Relaxed surfaces of V4O7 (P-1)

Miller indices refer to the conventional cell with roughly a = 5.5 Å, b = 6.8 Å, c = 7.0 Å, alpha = 64.0°, beta = 70.7°, gamma = 75.5°. A slab's termination, or an adsorbate's site, needn't be the most stable one. Unless it was free, the lattice is the bulk crystal's, which may come from another functional.

A (120) slab (42 O and 24 V atoms, net moment 36 μB), relaxed in r2SCAN+U:
66
Lattice="6.9662 0 0 0.4381 11.5991 0 0 0 22.7624" pbc="T T F"
O 5.894 0.679 6.188
O 0.513 9.578 6.326
O 5.773 5.241 6.4
O 1.185 6.78 6.72
O 2.28 4.174 6.76
O 7.036 2.997 6.922
O 1.433 0.489 6.992
V 0.408 4.96 6.992
O 3.644 1.653 7.104
V 7.122 11.012 7.165
V 5.463 2.046 7.303
V 4.021 4.929 7.275
V 1.848 2.338 7.355
V 1.163 8.238 7.544
O 2.838 9.295 7.54
V 3.542 11.294 7.528
V 4.559 8.381 7.716
O 5.268 10.312 7.732
O 3.878 6.642 8.019
O 4.846 3.664 8.358
O 6.375 7.94 8.394
O 6.025 1.058 8.728
O 0.476 5.116 8.813
O 0.747 10.076 8.901
O 1.811 2.458 9.066
O 1.815 7.669 9.416
O 3.127 11.319 9.362
O 4.197 8.677 9.657
V 5.977 9.617 9.651
V 2.415 9.559 9.769
O 3.051 4.933 9.943
V 7.009 6.752 9.947
V 3.573 6.749 10.024
V 4.835 4.039 10.243
V 1.348 4.09 10.223
O 5.291 5.955 10.226
V 2.408 1.195 10.522
V 5.97 1.226 10.549
O 4.193 2.09 10.56
O 6.615 3.127 10.793
O 5.647 11.098 10.795
O 6.589 8.369 11.088
O 0.626 0.699 11.269
O 0.854 5.693 11.411
O 2.269 9.739 11.456
O 1.989 2.865 11.779
O 3.456 7.12 11.787
O 4.47 4.167 12.244
O 3.08 0.492 12.421
V 3.795 2.411 12.487
O 5.542 1.522 12.643
V 0.252 2.63 12.672
V 5.263 11.111 12.658
V 6.473 8.484 12.806
V 4.245 5.844 12.998
V 2.889 8.74 13.034
O 4.745 9.236 12.991
V 1.675 11.401 13.057
V 0.907 5.918 13.196
O 6.945 10.344 13.185
O 1.205 7.802 13.295
O 5.966 6.659 13.413
O 0.202 4.04 13.543
O 0.908 1.263 13.856
O 2.529 5.637 13.852
O 2.467 10.17 14.077

A (120) slab with H added as an adsorbate (1 H, 42 O and 24 V atoms, net moment 37 μB), relaxed in r2SCAN+U with the first 21 atoms held:
67
Lattice="6.9662 0 0 0.4381 11.5991 0 0 0 22.7624" pbc="T T F"
O 5.894 0.679 6.188
O 0.513 9.578 6.326
O 5.773 5.241 6.4
O 1.185 6.78 6.72
O 2.28 4.174 6.76
O 7.036 2.997 6.922
O 1.433 0.489 6.992
V 0.408 4.96 6.992
O 3.644 1.653 7.104
V 7.122 11.012 7.165
V 5.463 2.046 7.303
V 4.021 4.929 7.275
V 1.848 2.338 7.355
V 1.163 8.238 7.544
O 2.838 9.295 7.54
V 3.542 11.294 7.528
V 4.559 8.381 7.716
O 5.268 10.312 7.732
O 3.878 6.642 8.019
O 4.846 3.664 8.358
O 6.375 7.94 8.394
O 6.04 1.025 8.693
O 0.475 5.122 8.815
O 0.754 10.063 8.909
O 1.807 2.471 9.064
O 1.813 7.675 9.425
O 3.118 11.312 9.359
O 4.195 8.677 9.657
V 5.973 9.628 9.65
V 2.414 9.556 9.78
O 3.051 4.929 9.939
V 3.58 6.728 9.981
V 7.012 6.752 9.964
V 4.833 4.022 10.242
V 1.327 4.093 10.237
O 5.286 5.955 10.245
V 2.401 1.205 10.5
V 5.967 1.234 10.539
O 4.189 2.075 10.553
O 6.598 3.14 10.783
O 5.632 11.094 10.793
O 6.569 8.378 11.099
O 0.601 0.72 11.191
O 0.864 5.714 11.414
O 2.288 9.745 11.491
O 1.981 2.865 11.775
O 3.448 7.115 11.778
O 4.447 4.14 12.239
O 3.067 0.464 12.376
V 3.782 2.369 12.484
O 5.525 1.505 12.656
V 0.261 2.625 12.712
V 5.241 11.105 12.657
V 6.444 8.488 12.808
V 1.66 11.357 12.939
V 4.265 5.817 12.964
V 2.89 8.599 12.967
O 4.693 9.235 13.046
V 0.89 5.891 13.236
O 6.927 10.319 13.17
O 5.961 6.638 13.414
O 1.161 7.85 13.378
O 0.202 4.093 13.556
O 0.915 1.307 13.801
O 2.54 5.705 13.837
O 2.509 10.089 14.264
H 1.883 9.851 14.955

A (120) slab with H added as an adsorbate (1 H, 42 O and 24 V atoms, net moment 37 μB), relaxed in r2SCAN+U with the first 21 atoms held:
67
Lattice="6.9662 0 0 0.4381 11.5991 0 0 0 22.7624" pbc="T T F"
O 5.894 0.679 6.188
O 0.513 9.578 6.326
O 5.773 5.241 6.4
O 1.185 6.78 6.72
O 2.28 4.174 6.76
O 7.036 2.997 6.922
O 1.433 0.489 6.992
V 0.408 4.96 6.992
O 3.644 1.653 7.104
V 7.122 11.012 7.165
V 5.463 2.046 7.303
V 4.021 4.929 7.275
V 1.848 2.338 7.355
V 1.163 8.238 7.544
O 2.838 9.295 7.54
V 3.542 11.294 7.528
V 4.559 8.381 7.716
O 5.268 10.312 7.732
O 3.878 6.642 8.019
O 4.846 3.664 8.358
O 6.375 7.94 8.394
O 6.037 1.056 8.72
O 0.426 5.114 8.811
O 0.75 10.077 8.9
O 1.81 2.459 9.064
O 1.802 7.666 9.411
O 3.13 11.32 9.362
O 4.196 8.675 9.654
V 5.982 9.622 9.651
V 2.415 9.566 9.779
O 3.055 4.941 9.881
V 3.533 6.75 9.987
V 7.007 6.752 9.972
V 4.846 4.03 10.239
V 1.348 4.098 10.219
O 5.261 5.983 10.431
V 2.416 1.201 10.514
V 5.99 1.226 10.548
O 4.208 2.085 10.545
O 6.623 3.134 10.795
O 5.658 11.105 10.788
O 6.646 8.407 11.093
O 0.639 0.704 11.269
O 0.878 5.681 11.353
O 2.277 9.762 11.468
O 3.329 7.182 11.746
O 1.999 2.874 11.774
O 4.477 4.129 12.219
O 3.089 0.495 12.408
V 3.81 2.389 12.472
O 5.558 1.526 12.643
V 0.267 2.656 12.679
V 4.397 5.927 12.687
V 5.268 11.121 12.653
V 6.523 8.548 12.809
O 4.767 9.252 12.973
V 2.889 8.765 13.051
V 1.697 11.428 13.068
V 0.854 5.952 13.185
O 6.962 10.395 13.208
O 5.986 6.715 13.334
O 1.22 7.857 13.399
O 0.248 4.044 13.592
O 0.94 1.299 13.862
O 2.777 5.658 13.902
O 2.502 10.216 14.092
H 2.844 4.934 14.531

A (120) slab with H added as an adsorbate (1 H, 42 O and 24 V atoms, net moment 37 μB), relaxed in r2SCAN+U with the first 21 atoms held:
67
Lattice="6.9662 0 0 0.4381 11.5991 0 0 0 22.7624" pbc="T T F"
O 5.894 0.679 6.188
O 0.513 9.578 6.326
O 5.773 5.241 6.4
O 1.185 6.78 6.72
O 2.28 4.174 6.76
O 7.036 2.997 6.922
O 1.433 0.489 6.992
V 0.408 4.96 6.992
O 3.644 1.653 7.104
V 7.122 11.012 7.165
V 5.463 2.046 7.303
V 4.021 4.929 7.275
V 1.848 2.338 7.355
V 1.163 8.238 7.544
O 2.838 9.295 7.54
V 3.542 11.294 7.528
V 4.559 8.381 7.716
O 5.268 10.312 7.732
O 3.878 6.642 8.019
O 4.846 3.664 8.358
O 6.375 7.94 8.394
O 6.048 1.037 8.705
O 0.488 5.129 8.82
O 0.754 10.065 8.902
O 1.823 2.455 9.068
O 1.818 7.66 9.419
O 3.122 11.309 9.371
V 5.98 9.61 9.649
O 4.191 8.676 9.664
V 2.41 9.549 9.778
O 3.054 4.919 9.942
V 6.999 6.747 9.93
V 3.572 6.743 10.031
V 4.842 4.037 10.249
V 1.361 4.082 10.223
O 5.296 5.948 10.214
V 2.431 1.194 10.53
V 5.988 1.224 10.535
O 4.222 2.075 10.568
O 6.624 3.132 10.791
O 5.665 11.094 10.788
O 6.609 8.341 11.067
O 0.62 0.712 11.251
O 0.84 5.659 11.44
O 2.225 9.729 11.487
O 1.997 2.856 11.782
O 3.432 7.076 11.78
O 4.476 4.157 12.244
O 3.095 0.508 12.407
V 3.815 2.398 12.496
V 5.25 11.083 12.64
O 5.565 1.525 12.689
V 0.255 2.631 12.665
V 6.435 8.451 12.797
O 4.719 9.199 12.893
V 1.713 11.218 12.929
V 4.197 5.81 13.036
V 2.882 8.681 13.059
V 0.876 5.911 13.175
O 6.881 10.298 13.229
O 1.179 7.766 13.308
O 5.93 6.652 13.422
O 0.209 4.015 13.573
O 2.525 5.612 13.892
O 0.922 1.278 13.968
O 2.518 10.095 14.116
H 0.244 1.134 14.638

A (120) slab with H added as an adsorbate (1 H, 42 O and 24 V atoms, net moment 37 μB), relaxed in r2SCAN+U with the first 21 atoms held:
67
Lattice="6.9662 0 0 0.4381 11.5991 0 0 0 22.7624" pbc="T T F"
O 5.894 0.679 6.188
O 0.513 9.578 6.326
O 5.773 5.241 6.4
O 1.185 6.78 6.72
O 2.28 4.174 6.76
O 7.036 2.997 6.922
O 1.433 0.489 6.992
V 0.408 4.96 6.992
O 3.644 1.653 7.104
V 7.122 11.012 7.165
V 5.463 2.046 7.303
V 4.021 4.929 7.275
V 1.848 2.338 7.355
V 1.163 8.238 7.544
O 2.838 9.295 7.54
V 3.542 11.294 7.528
V 4.559 8.381 7.716
O 5.268 10.312 7.732
O 3.878 6.642 8.019
O 4.846 3.664 8.358
O 6.375 7.94 8.394
O 6.068 0.987 8.657
O 0.482 5.138 8.827
O 0.77 10.046 8.904
O 1.793 2.482 9.066
O 1.815 7.654 9.44
O 3.145 11.314 9.369
V 5.966 9.604 9.646
O 4.185 8.673 9.658
V 2.413 9.563 9.776
V 6.998 6.741 9.9
O 3.044 4.945 9.979
V 3.572 6.757 10.032
V 4.828 4.043 10.25
V 1.334 4.087 10.23
O 5.295 5.965 10.221
V 2.396 1.218 10.495
V 5.926 1.198 10.542
O 4.168 2.135 10.571
O 6.611 3.155 10.828
O 5.712 10.978 10.884
O 6.569 8.318 11.086
O 0.695 0.739 11.324
O 0.84 5.686 11.46
O 2.27 9.731 11.478
O 1.999 2.91 11.795
O 3.474 7.144 11.817
O 4.49 4.172 12.273
O 3.09 0.507 12.36
V 3.78 2.44 12.491
V 0.258 2.609 12.659
V 5.247 11.163 12.688
O 5.499 1.467 12.752
V 6.431 8.386 12.782
V 4.172 5.81 13.04
V 1.811 11.467 13.015
V 2.892 8.712 13.055
O 4.798 9.296 13.109
V 0.874 5.89 13.175
O 5.925 6.661 13.405
O 1.166 7.788 13.353
O 7.043 10.333 13.358
O 0.225 4.017 13.556
O 0.969 1.267 13.879
O 2.527 5.615 13.911
O 2.53 10.186 14.074
H 7.16 10.248 14.315

A (120) slab with H added as an adsorbate (1 H, 42 O and 24 V atoms, net moment 37 μB), relaxed in r2SCAN+U with the first 21 atoms held:
67
Lattice="6.9662 0 0 0.4381 11.5991 0 0 0 22.7624" pbc="T T F"
O 5.894 0.679 6.188
O 0.513 9.578 6.326
O 5.773 5.241 6.4
O 1.185 6.78 6.72
O 2.28 4.174 6.76
O 7.036 2.997 6.922
O 1.433 0.489 6.992
V 0.408 4.96 6.992
O 3.644 1.653 7.104
V 7.122 11.012 7.165
V 5.463 2.046 7.303
V 4.021 4.929 7.275
V 1.848 2.338 7.355
V 1.163 8.238 7.544
O 2.838 9.295 7.54
V 3.542 11.294 7.528
V 4.559 8.381 7.716
O 5.268 10.312 7.732
O 3.878 6.642 8.019
O 4.846 3.664 8.358
O 6.375 7.94 8.394
O 6.071 0.982 8.653
O 0.489 5.143 8.826
O 0.764 10.049 8.913
O 1.795 2.462 9.07
O 1.815 7.657 9.432
O 3.151 11.304 9.371
O 4.199 8.669 9.663
V 5.985 9.605 9.651
V 2.421 9.552 9.778
V 7.002 6.73 9.899
O 3.049 4.931 9.959
V 3.573 6.747 10.025
V 4.831 4.038 10.247
V 1.347 4.073 10.232
O 5.295 5.966 10.233
V 2.401 1.204 10.504
V 5.951 1.209 10.537
O 4.166 2.116 10.56
O 6.621 3.163 10.818
O 5.679 10.983 10.908
O 6.606 8.316 11.082
O 0.711 0.702 11.322
O 0.846 5.661 11.464
O 2.258 9.721 11.477
O 2.003 2.89 11.794
O 3.418 7.113 11.8
O 4.489 4.169 12.251
O 3.111 0.492 12.457
V 3.809 2.435 12.485
O 5.538 1.512 12.673
V 0.252 2.617 12.661
V 5.197 11.11 12.675
V 6.4 8.352 12.782
V 4.148 5.8 13.021
O 4.742 9.189 13.029
V 1.782 11.455 13.036
V 2.855 8.681 13.05
V 0.862 5.865 13.173
O 5.904 6.635 13.385
O 1.136 7.761 13.384
O 6.951 10.344 13.43
O 0.217 4.014 13.584
O 0.942 1.261 13.885
O 2.527 5.588 13.909
O 2.476 10.156 14.078
H 7.15 10.205 14.367

A (120) slab with H added as an adsorbate (1 H, 42 O and 24 V atoms, net moment 37 μB), relaxed in r2SCAN+U with the first 21 atoms held:
67
Lattice="6.9662 0 0 0.4381 11.5991 0 0 0 22.7624" pbc="T T F"
O 5.894 0.679 6.188
O 0.513 9.578 6.326
O 5.773 5.241 6.4
O 1.185 6.78 6.72
O 2.28 4.174 6.76
O 7.036 2.997 6.922
O 1.433 0.489 6.992
V 0.408 4.96 6.992
O 3.644 1.653 7.104
V 7.122 11.012 7.165
V 5.463 2.046 7.303
V 4.021 4.929 7.275
V 1.848 2.338 7.355
V 1.163 8.238 7.544
O 2.838 9.295 7.54
V 3.542 11.294 7.528
V 4.559 8.381 7.716
O 5.268 10.312 7.732
O 3.878 6.642 8.019
O 4.846 3.664 8.358
O 6.375 7.94 8.394
O 6.022 1.055 8.732
O 0.463 5.112 8.816
O 0.722 10.086 8.89
O 1.804 2.476 9.066
O 1.788 7.627 9.417
O 3.168 11.393 9.361
O 4.215 8.66 9.661
V 2.443 9.592 9.679
V 5.979 9.615 9.656
O 3.044 4.931 9.926
V 3.556 6.747 9.98
V 7.013 6.752 9.961
V 4.83 4.047 10.238
V 1.342 4.103 10.223
O 5.282 5.959 10.246
V 2.396 1.221 10.517
V 5.962 1.235 10.543
O 4.19 2.1 10.579
O 6.607 3.142 10.796
O 5.648 11.101 10.816
O 6.572 8.379 11.135
O 0.611 0.764 11.284
O 0.866 5.71 11.419
O 2.251 9.839 11.574
O 1.992 2.891 11.797
O 3.452 7.116 11.772
O 4.473 4.175 12.244
O 3.077 0.517 12.44
V 3.787 2.427 12.503
V 0.245 2.627 12.647
O 5.538 1.537 12.699
V 5.252 11.113 12.666
V 6.471 8.497 12.842
V 2.88 8.683 12.869
V 4.282 5.86 12.961
V 1.797 11.178 12.986
O 4.718 9.225 13.133
V 0.928 5.914 13.219
O 6.931 10.369 13.201
O 5.994 6.646 13.428
O 1.218 7.84 13.378
O 0.207 4.045 13.52
O 2.551 5.648 13.831
O 0.923 1.287 13.947
O 2.467 10.245 14.166
H 0.223 1.115 14.588

A (120) slab with H added as an adsorbate (1 H, 42 O and 24 V atoms, net moment 37 μB), relaxed in r2SCAN+U with the first 21 atoms held:
67
Lattice="6.9662 0 0 0.4381 11.5991 0 0 0 22.7624" pbc="T T F"
O 5.894 0.679 6.188
O 0.513 9.578 6.326
O 5.773 5.241 6.4
O 1.185 6.78 6.72
O 2.28 4.174 6.76
O 7.036 2.997 6.922
O 1.433 0.489 6.992
V 0.408 4.96 6.992
O 3.644 1.653 7.104
V 7.122 11.012 7.165
V 5.463 2.046 7.303
V 4.021 4.929 7.275
V 1.848 2.338 7.355
V 1.163 8.238 7.544
O 2.838 9.295 7.54
V 3.542 11.294 7.528
V 4.559 8.381 7.716
O 5.268 10.312 7.732
O 3.878 6.642 8.019
O 4.846 3.664 8.358
O 6.375 7.94 8.394
O 6.077 0.983 8.644
O 0.481 5.137 8.816
O 0.762 10.05 8.911
O 1.79 2.473 9.067
O 1.817 7.681 9.432
O 3.128 11.317 9.365
O 4.187 8.674 9.656
V 2.418 9.568 9.747
V 5.969 9.619 9.659
O 3.053 4.939 9.94
V 3.583 6.731 9.967
V 7.008 6.761 9.958
V 4.825 4.037 10.242
V 1.33 4.103 10.228
O 5.292 5.967 10.222
V 2.381 1.217 10.52
V 5.927 1.216 10.515
O 4.155 2.131 10.561
O 6.609 3.181 10.804
O 5.608 11.03 10.831
O 6.558 8.376 11.124
O 0.675 0.728 11.33
O 0.866 5.737 11.42
O 2.265 9.771 11.481
O 1.995 2.903 11.787
O 3.473 7.102 11.785
O 4.472 4.177 12.248
O 3.078 0.511 12.441
V 3.785 2.413 12.494
V 0.239 2.616 12.614
O 5.537 1.539 12.707
V 5.251 11.12 12.657
V 6.457 8.497 12.831
V 2.913 8.6 12.903
V 4.271 5.827 13.004
V 1.752 11.215 12.957
O 4.704 9.231 13.094
V 0.906 5.912 13.219
O 6.926 10.363 13.204
O 5.986 6.647 13.438
O 1.193 7.853 13.359
O 0.228 4.041 13.503
O 2.537 5.686 13.859
O 0.931 1.274 13.956
O 2.463 10.196 14.063
H 0.237 1.131 14.61

A (120) slab with H added as an adsorbate (1 H, 42 O and 24 V atoms, net moment 37 μB), relaxed in r2SCAN+U with the first 21 atoms held:
67
Lattice="6.9662 0 0 0.4381 11.5991 0 0 0 22.7624" pbc="T T F"
O 5.894 0.679 6.188
O 0.513 9.578 6.326
O 5.773 5.241 6.4
O 1.185 6.78 6.72
O 2.28 4.174 6.76
O 7.036 2.997 6.922
O 1.433 0.489 6.992
V 0.408 4.96 6.992
O 3.644 1.653 7.104
V 7.122 11.012 7.165
V 5.463 2.046 7.303
V 4.021 4.929 7.275
V 1.848 2.338 7.355
V 1.163 8.238 7.544
O 2.838 9.295 7.54
V 3.542 11.294 7.528
V 4.559 8.381 7.716
O 5.268 10.312 7.732
O 3.878 6.642 8.019
O 4.846 3.664 8.358
O 6.375 7.94 8.394
O 6.08 0.991 8.648
O 0.483 5.126 8.813
O 0.765 10.051 8.915
O 1.795 2.462 9.067
O 1.816 7.68 9.429
O 3.124 11.311 9.37
O 4.188 8.674 9.661
V 5.974 9.621 9.663
V 2.415 9.565 9.773
O 3.067 4.935 9.929
V 3.586 6.728 9.931
V 7.016 6.758 9.974
V 4.838 4.041 10.239
V 1.346 4.108 10.225
O 5.287 5.975 10.219
V 2.389 1.213 10.526
V 5.942 1.225 10.523
O 4.166 2.13 10.571
O 6.62 3.186 10.83
O 5.605 11.04 10.828
O 6.585 8.389 11.131
O 0.685 0.719 11.338
O 0.857 5.721 11.378
O 2.266 9.747 11.504
O 1.999 2.91 11.797
O 3.442 7.094 11.784
O 4.474 4.197 12.234
O 3.069 0.526 12.469
V 3.794 2.422 12.497
V 0.249 2.639 12.646
V 5.233 11.126 12.648
O 5.541 1.56 12.719
V 6.427 8.509 12.834
V 4.246 5.854 12.955
V 2.884 8.561 12.96
V 1.742 11.218 12.971
O 4.678 9.245 13.067
V 0.881 5.9 13.22
O 6.906 10.37 13.207
O 5.846 6.672 13.348
O 1.14 7.81 13.45
O 0.261 4.032 13.59
O 2.84 5.761 13.919
O 0.902 1.252 13.986
O 2.444 10.181 14.069
H 0.17 1.09 14.592

A (120) slab with H added as an adsorbate (1 H, 42 O and 24 V atoms, net moment 37 μB), relaxed in r2SCAN+U with the first 21 atoms held:
67
Lattice="6.9662 0 0 0.4381 11.5991 0 0 0 22.7624" pbc="T T F"
O 5.894 0.679 6.188
O 0.513 9.578 6.326
O 5.773 5.241 6.4
O 1.185 6.78 6.72
O 2.28 4.174 6.76
O 7.036 2.997 6.922
O 1.433 0.489 6.992
V 0.408 4.96 6.992
O 3.644 1.653 7.104
V 7.122 11.012 7.165
V 5.463 2.046 7.303
V 4.021 4.929 7.275
V 1.848 2.338 7.355
V 1.163 8.238 7.544
O 2.838 9.295 7.54
V 3.542 11.294 7.528
V 4.559 8.381 7.716
O 5.268 10.312 7.732
O 3.878 6.642 8.019
O 4.846 3.664 8.358
O 6.375 7.94 8.394
O 6.071 0.981 8.648
O 0.475 5.135 8.818
O 0.761 10.052 8.912
O 1.786 2.473 9.067
O 1.813 7.677 9.432
O 3.129 11.32 9.362
O 4.196 8.674 9.652
V 2.42 9.567 9.749
V 5.971 9.623 9.664
O 3.049 4.941 9.942
V 3.581 6.736 9.968
V 7.008 6.762 9.958
V 4.817 4.039 10.243
V 1.325 4.105 10.228
O 5.288 5.966 10.238
V 2.378 1.21 10.508
V 5.909 1.222 10.52
O 4.138 2.13 10.561
O 6.601 3.18 10.815
O 5.598 11.027 10.848
O 6.565 8.378 11.134
O 0.67 0.716 11.309
O 0.869 5.737 11.423
O 2.313 9.751 11.468
O 1.979 2.895 11.792
O 3.469 7.119 11.779
O 4.46 4.172 12.256
O 3.069 0.478 12.475
V 3.774 2.409 12.49
V 0.226 2.643 12.636
O 5.525 1.54 12.672
V 5.255 11.12 12.676
V 6.468 8.5 12.838
V 2.916 8.634 12.9
V 4.276 5.839 12.979
V 1.654 11.471 13.009
O 4.713 9.237 13.146
V 0.914 5.915 13.226
O 6.962 10.363 13.204
O 5.991 6.656 13.429
O 1.205 7.866 13.4
O 0.209 4.063 13.524
O 2.545 5.688 13.848
O 0.91 1.268 13.879
O 2.421 10.153 14.209
H 1.678 9.818 14.727

A (120) slab with H added as an adsorbate (1 H, 42 O and 24 V atoms, net moment 37 μB), relaxed in r2SCAN+U with the first 21 atoms held:
67
Lattice="6.9662 0 0 0.4381 11.5991 0 0 0 22.7624" pbc="T T F"
O 5.894 0.679 6.188
O 0.513 9.578 6.326
O 5.773 5.241 6.4
O 1.185 6.78 6.72
O 2.28 4.174 6.76
O 7.036 2.997 6.922
O 1.433 0.489 6.992
V 0.408 4.96 6.992
O 3.644 1.653 7.104
V 7.122 11.012 7.165
V 5.463 2.046 7.303
V 4.021 4.929 7.275
V 1.848 2.338 7.355
V 1.163 8.238 7.544
O 2.838 9.295 7.54
V 3.542 11.294 7.528
V 4.559 8.381 7.716
O 5.268 10.312 7.732
O 3.878 6.642 8.019
O 4.846 3.664 8.358
O 6.375 7.94 8.394
O 6.018 1.077 8.753
O 0.482 5.114 8.809
O 0.749 10.104 8.917
O 1.796 2.445 9.067
O 1.774 7.726 9.426
O 3.127 11.322 9.364
O 4.189 8.713 9.665
V 5.973 9.612 9.656
V 2.404 9.567 9.788
O 3.053 4.878 9.928
V 6.989 6.732 9.981
V 3.542 6.756 9.952
V 1.381 4.099 10.223
V 4.845 4.051 10.236
O 5.325 5.915 10.287
V 2.403 1.197 10.516
V 5.952 1.247 10.544
O 4.184 2.099 10.575
O 6.631 3.122 10.844
O 5.665 11.101 10.813
O 6.563 8.378 11.138
O 0.64 0.69 11.28
O 0.909 5.701 11.397
O 2.302 9.754 11.513
O 2.002 2.857 11.808
O 3.503 7.116 11.879
O 4.479 4.164 12.263
O 3.075 0.466 12.427
V 3.794 2.41 12.497
O 5.546 1.518 12.672
V 0.268 2.64 12.69
V 5.261 11.128 12.67
V 6.455 8.493 12.841
V 4.264 5.838 12.976
V 2.916 8.582 12.968
V 1.662 11.407 12.986
O 4.721 9.29 13.129
V 0.911 5.902 13.226
O 6.98 10.358 13.176
O 5.888 6.663 13.376
O 1.175 7.84 13.462
O 0.263 4.02 13.624
O 0.944 1.218 13.855
O 2.838 5.719 13.935
O 2.432 10.149 14.239
H 1.729 9.842 14.822

A (120) slab with H added as an adsorbate (1 H, 42 O and 24 V atoms, net moment 37 μB), relaxed in r2SCAN+U with the first 21 atoms held:
67
Lattice="6.9662 0 0 0.4381 11.5991 0 0 0 22.7624" pbc="T T F"
O 5.894 0.679 6.188
O 0.513 9.578 6.326
O 5.773 5.241 6.4
O 1.185 6.78 6.72
O 2.28 4.174 6.76
O 7.036 2.997 6.922
O 1.433 0.489 6.992
V 0.408 4.96 6.992
O 3.644 1.653 7.104
V 7.122 11.012 7.165
V 5.463 2.046 7.303
V 4.021 4.929 7.275
V 1.848 2.338 7.355
V 1.163 8.238 7.544
O 2.838 9.295 7.54
V 3.542 11.294 7.528
V 4.559 8.381 7.716
O 5.268 10.312 7.732
O 3.878 6.642 8.019
O 4.846 3.664 8.358
O 6.375 7.94 8.394
O 6.005 1.075 8.751
O 0.458 5.108 8.817
O 0.725 10.093 8.894
O 1.799 2.473 9.064
O 1.783 7.628 9.42
O 3.19 11.393 9.356
O 4.207 8.663 9.66
V 2.441 9.604 9.7
V 5.979 9.609 9.66
O 3.038 4.932 9.927
V 3.547 6.75 9.982
V 7.012 6.748 9.96
V 4.829 4.049 10.242
V 1.339 4.095 10.226
O 5.278 5.959 10.254
V 2.401 1.217 10.507
V 5.946 1.237 10.543
O 4.177 2.116 10.566
O 6.61 3.127 10.808
O 5.664 11.089 10.831
O 6.573 8.372 11.136
O 0.637 0.727 11.25
O 0.863 5.704 11.421
O 2.258 9.895 11.6
O 1.996 2.885 11.794
O 3.438 7.129 11.762
O 4.475 4.173 12.247
O 3.103 0.496 12.463
V 3.792 2.416 12.493
O 5.547 1.522 12.636
V 0.264 2.62 12.666
V 5.257 11.111 12.679
V 6.465 8.482 12.842
V 4.273 5.866 12.943
V 2.868 8.712 12.875
V 1.675 11.361 12.956
O 4.719 9.219 13.143
V 0.924 5.901 13.222
O 6.949 10.342 13.216
O 5.989 6.64 13.423
O 1.216 7.839 13.399
O 0.216 4.036 13.544
O 0.925 1.221 13.792
O 2.552 5.654 13.826
O 2.449 10.191 14.275
H 1.738 9.873 14.843

A (120) slab (42 O and 24 V atoms, net moment 36 μB), relaxed in r2SCAN+U with the first 21 atoms held:
66
Lattice="6.9662 0 0 0.4381 11.5991 0 0 0 22.7624" pbc="T T F"
O 5.894 0.679 6.188
O 0.513 9.578 6.326
O 5.773 5.241 6.4
O 1.185 6.78 6.72
O 2.28 4.174 6.76
O 7.036 2.997 6.922
O 1.433 0.489 6.992
V 0.408 4.96 6.992
O 3.644 1.653 7.104
V 7.122 11.012 7.165
V 5.463 2.046 7.303
V 4.021 4.929 7.275
V 1.848 2.338 7.355
V 1.163 8.238 7.544
O 2.838 9.295 7.54
V 3.542 11.294 7.528
V 4.559 8.381 7.716
O 5.268 10.312 7.732
O 3.878 6.642 8.019
O 4.846 3.664 8.358
O 6.375 7.94 8.394
O 6.039 1.04 8.716
O 0.481 5.114 8.812
O 0.754 10.092 8.913
O 1.8 2.456 9.067
O 1.777 7.721 9.429
O 3.107 11.326 9.359
V 5.974 9.616 9.642
O 4.192 8.713 9.66
V 2.408 9.567 9.772
O 3.053 4.882 9.951
V 6.995 6.733 9.979
V 3.548 6.759 9.963
V 4.847 4.047 10.236
V 1.371 4.102 10.231
O 5.33 5.914 10.293
V 2.381 1.199 10.513
V 5.95 1.235 10.531
O 4.197 2.083 10.589
O 6.617 3.112 10.84
O 5.63 11.097 10.786
O 6.554 8.375 11.132
O 0.594 0.713 11.267
O 0.92 5.706 11.404
O 2.331 9.756 11.499
O 1.99 2.851 11.801
O 3.563 7.159 11.905
O 4.48 4.169 12.274
O 3.007 0.481 12.352
V 3.767 2.429 12.5
V 5.234 11.17 12.645
V 0.254 2.583 12.685
O 5.483 1.47 12.754
V 6.514 8.516 12.83
V 4.286 5.851 12.983
V 2.953 8.642 12.981
O 7.068 10.393 13.044
V 1.707 11.312 13.059
V 0.921 5.906 13.23
O 4.798 9.366 13.193
O 5.935 6.667 13.387
O 1.224 7.879 13.422
O 0.27 3.98 13.578
O 0.928 1.157 13.858
O 2.831 5.711 13.909
O 2.488 10.288 14.102
